Relaxed structures: LaH2Br

Hydrostatic pressure was applied to LaH2Br. The atoms and the lattice relaxed at each pressure.

LaH2Br (R-3m), relaxed in rVV10 (our DFT code):
{"group": "R-3m", "cell": {"a": 4.066, "c": 31.587}, "sites": [["Br", "6c", 0, 0, 0.2858], ["H", "6c", 0, 0, 0.1883], ["H", "6c", 0, 0, 0.4518], ["La", "6c", 0, 0, 0.1114]]}

LaH2Br (R-3m), relaxed in r2SCAN+D3(BJ) (our DFT code):
{"group": "R-3m", "cell": {"a": 4.032, "c": 31.706}, "sites": [["Br", "6c", 0, 0, 0.284], ["H", "6c", 0, 0, 0.1881], ["H", "6c", 0, 0, 0.4527], ["La", "6c", 0, 0, 0.112]]}

LaH2Br (R-3m), relaxed in LDA (VASP):
{"group": "R-3m", "cell": {"a": 3.971, "c": 30.73}, "sites": [["Br", "6c", 0, 0, 0.2853], ["H", "6c", 0, 0, 0.189], ["H", "6c", 0, 0, 0.4529], ["La", "6c", 0, 0, 0.1112]]}

LaH2Br (R-3m), relaxed in r2SCAN+D3(BJ)-ATM (our DFT code):
{"group": "R-3m", "cell": {"a": 4.036, "c": 31.849}, "sites": [["Br", "6c", 0, 0, 0.2835], ["H", "6c", 0, 0, 0.188], ["H", "6c", 0, 0, 0.4528], ["La", "6c", 0, 0, 0.1122]]}

LaH2Br (R-3m), at 1.5 GPa, relaxed in HSE06+D3 (VASP):
{"group": "R-3m", "cell": {"a": 3.988, "c": 30.966}, "sites": [["Br", "6c", 0, 0, 0.2855], ["H", "6c", 0, 0, 0.1885], ["H", "6c", 0, 0, 0.4525], ["La", "6c", 0, 0, 0.1114]]}

LaH2Br (R-3m), at 1.5 GPa, relaxed in rVV10 (our DFT code):
{"group": "R-3m", "cell": {"a": 4.033, "c": 30.882}, "sites": [["Br", "6c", 0, 0, 0.2877], ["H", "6c", 0, 0, 0.1888], ["H", "6c", 0, 0, 0.4515], ["La", "6c", 0, 0, 0.1106]]}

LaH2Br (R-3m), at 1.5 GPa, relaxed in r2SCAN+D3(BJ) (our DFT code):
{"group": "R-3m", "cell": {"a": 4.0, "c": 30.876}, "sites": [["Br", "6c", 0, 0, 0.2864], ["H", "6c", 0, 0, 0.1886], ["H", "6c", 0, 0, 0.4522], ["La", "6c", 0, 0, 0.111]]}

LaH2Br (R-3m), at 1.5 GPa, relaxed in LDA (VASP):
{"group": "R-3m", "cell": {"a": 3.943, "c": 30.019}, "sites": [["Br", "6c", 0, 0, 0.2875], ["H", "6c", 0, 0, 0.1895], ["H", "6c", 0, 0, 0.4526], ["La", "6c", 0, 0, 0.1104]]}

LaH2Br (R-3m), at 1.5 GPa, relaxed in r2SCAN+D3(BJ)-ATM (our DFT code):
{"group": "R-3m", "cell": {"a": 4.004, "c": 30.958}, "sites": [["Br", "6c", 0, 0, 0.2862], ["H", "6c", 0, 0, 0.1886], ["H", "6c", 0, 0, 0.4522], ["La", "6c", 0, 0, 0.1111]]}

LaH2Br (R-3m), at 3 GPa, relaxed in HSE06+D3 (VASP):
{"group": "R-3m", "cell": {"a": 3.959, "c": 30.373}, "sites": [["Br", "6c", 0, 0, 0.2871], ["H", "6c", 0, 0, 0.1889], ["H", "6c", 0, 0, 0.4523], ["La", "6c", 0, 0, 0.1107]]}

LaH2Br (R-3m), at 3 GPa, relaxed in rVV10 (our DFT code):
{"group": "R-3m", "cell": {"a": 4.005, "c": 30.409}, "sites": [["Br", "6c", 0, 0, 0.2889], ["H", "6c", 0, 0, 0.1891], ["H", "6c", 0, 0, 0.4515], ["La", "6c", 0, 0, 0.1102]]}

LaH2Br (R-3m), at 3 GPa, relaxed in r2SCAN+D3(BJ) (our DFT code):
{"group": "R-3m", "cell": {"a": 3.972, "c": 30.36}, "sites": [["Br", "6c", 0, 0, 0.2878], ["H", "6c", 0, 0, 0.189], ["H", "6c", 0, 0, 0.4521], ["La", "6c", 0, 0, 0.1105]]}

LaH2Br (R-3m), at 3 GPa, relaxed in LDA (VASP):
{"group": "R-3m", "cell": {"a": 3.917, "c": 29.57}, "sites": [["Br", "6c", 0, 0, 0.2887], ["H", "6c", 0, 0, 0.1898], ["H", "6c", 0, 0, 0.4528], ["La", "6c", 0, 0, 0.11]]}

LaH2Br (R-3m), at 3 GPa, relaxed in r2SCAN+D3(BJ)-ATM (our DFT code):
{"group": "R-3m", "cell": {"a": 3.976, "c": 30.424}, "sites": [["Br", "6c", 0, 0, 0.2876], ["H", "6c", 0, 0, 0.1889], ["H", "6c", 0, 0, 0.4521], ["La", "6c", 0, 0, 0.1106]]}

LaH2Br (R-3m), at 4.5 GPa, relaxed in HSE06+D3 (VASP):
{"group": "R-3m", "cell": {"a": 3.934, "c": 29.949}, "sites": [["Br", "6c", 0, 0, 0.2883], ["H", "6c", 0, 0, 0.1892], ["H", "6c", 0, 0, 0.4523], ["La", "6c", 0, 0, 0.1103]]}

LaH2Br (R-3m), at 4.5 GPa, relaxed in rVV10 (our DFT code):
{"group": "R-3m", "cell": {"a": 3.978, "c": 30.042}, "sites": [["Br", "6c", 0, 0, 0.2898], ["H", "6c", 0, 0, 0.1893], ["H", "6c", 0, 0, 0.4517], ["La", "6c", 0, 0, 0.1099]]}

LaH2Br (R-3m), at 4.5 GPa, relaxed in r2SCAN+D3(BJ) (our DFT code):
{"group": "R-3m", "cell": {"a": 3.946, "c": 29.971}, "sites": [["Br", "6c", 0, 0, 0.2888], ["H", "6c", 0, 0, 0.1892], ["H", "6c", 0, 0, 0.4522], ["La", "6c", 0, 0, 0.1102]]}

LaH2Br (R-3m), at 4.5 GPa, relaxed in LDA (VASP):
{"group": "R-3m", "cell": {"a": 3.893, "c": 29.228}, "sites": [["Br", "6c", 0, 0, 0.2896], ["H", "6c", 0, 0, 0.19], ["H", "6c", 0, 0, 0.453], ["La", "6c", 0, 0, 0.1097]]}

LaH2Br (R-3m), at 4.5 GPa, relaxed in r2SCAN+D3(BJ)-ATM (our DFT code):
{"group": "R-3m", "cell": {"a": 3.95, "c": 30.026}, "sites": [["Br", "6c", 0, 0, 0.2886], ["H", "6c", 0, 0, 0.1892], ["H", "6c", 0, 0, 0.4522], ["La", "6c", 0, 0, 0.1102]]}

LaH2Br (R-3m), at 6 GPa, relaxed in HSE06+D3 (VASP):
{"group": "R-3m", "cell": {"a": 3.91, "c": 29.606}, "sites": [["Br", "6c", 0, 0, 0.2891], ["H", "6c", 0, 0, 0.1894], ["H", "6c", 0, 0, 0.4524], ["La", "6c", 0, 0, 0.1101]]}

LaH2Br (R-3m), at 6 GPa, relaxed in rVV10 (our DFT code):
{"group": "R-3m", "cell": {"a": 3.954, "c": 29.738}, "sites": [["Br", "6c", 0, 0, 0.2904], ["H", "6c", 0, 0, 0.1895], ["H", "6c", 0, 0, 0.4519], ["La", "6c", 0, 0, 0.1098]]}

LaH2Br (R-3m), at 6 GPa, relaxed in r2SCAN+D3(BJ) (our DFT code):
{"group": "R-3m", "cell": {"a": 3.923, "c": 29.654}, "sites": [["Br", "6c", 0, 0, 0.2895], ["H", "6c", 0, 0, 0.1894], ["H", "6c", 0, 0, 0.4524], ["La", "6c", 0, 0, 0.11]]}

LaH2Br (R-3m), at 6 GPa, relaxed in LDA (VASP):
{"group": "R-3m", "cell": {"a": 3.871, "c": 28.948}, "sites": [["Br", "6c", 0, 0, 0.2903], ["H", "6c", 0, 0, 0.1902], ["H", "6c", 0, 0, 0.4534], ["La", "6c", 0, 0, 0.1095]]}

LaH2Br (R-3m), at 6 GPa, relaxed in r2SCAN+D3(BJ)-ATM (our DFT code):
{"group": "R-3m", "cell": {"a": 3.926, "c": 29.704}, "sites": [["Br", "6c", 0, 0, 0.2894], ["H", "6c", 0, 0, 0.1894], ["H", "6c", 0, 0, 0.4524], ["La", "6c", 0, 0, 0.11]]}
